Crystal record: Nb7Ir6 (R-3m)

The starting structure is a guess, made by putting other elements into another crystal's structure, and relaxing or resizing it with learned potentials.

Method
Structure relaxed by r2SCAN in our DFT code. Also run on that structure: the hybrid HSE06 (our DFT code). Relaxed separately: PBEsol (our DFT code) and the machine-learned potential PET-OMAD-S.

Computing times, on virtual CPUs of a shared AMD EPYC server
Method | k-points | One run
r2SCAN (our DFT code) | 7×7×7 | 66 s on 2 CPUs
r2SCAN (VASP) | 7×7×7 | not given
PBEsol (our DFT code) | 7×7×7 | 75 s on 1 CPU
v2-sregTM (VASP) | 7×7×7 | not given
r2SCAN+rVV10 (our DFT code) | 7×7×7 | 68 s on 1 CPU
HSE06 (our DFT code) | 7×7×7 | 2.8 min on 16 CPUs
PET-OMAD-S | n/a | under 1 s on 1 CPU
One run is the wall time to compute the 13-atom cell from scratch, at fixed geometry with those k-points, plus any analysis of its bands, orbitals and charges, which differs between methods.

HSE06 tends to make a metal's bands too wide and its moments too large, so a GGA is often nearer to measurement. The density of states is a broadened average over interpolated bands, and can be 20% or more from the value at the Fermi level itself.

Structure
The crystal is trigonal, R-3m (No. 166, hexagonal axes), with a = 5.275 Å, c = 26.654 Å. Its sites are Nb 3a (0, 0, 0), 6c (0, 0, 0.1660), 6c (0, 0, 0.3482), 6c (0, 0, 0.4513); Ir 18h (0.3391, 0.1696, 0.0790).

Stability
At 0 K, PBEsol finds no imaginary vibration at the zone centre.

Properties
Property | Method and value
Formation energy (eV/atom) | r2SCAN gives −0.543, PBEsol gives −0.482, PET-OMAD-S gives −0.474
Volume per atom (Å³) | r2SCAN gives 16.47, PBEsol gives 16.19, PET-OMAD-S gives 16.21
Bulk modulus (GPa) | PBEsol gives 270, PET-OMAD-S gives 246
Density of states within 0.4 eV of E_F (states/eV per atom) | r2SCAN gives 0.81, HSE06 gives 0.67, PBEsol gives 0.85
Shear modulus (GPa) | PBEsol gives 128, PET-OMAD-S gives 102
Debye temperature from elasticity (K) | PBEsol gives 394, PET-OMAD-S gives 353
Highest phonon at Γ (cm⁻¹) | PBEsol gives 290, PET-OMAD-S gives 287

It has no band gap in r2SCAN, and the states at the Fermi level are mainly Nb d and Ir d. It has none in HSE06 either.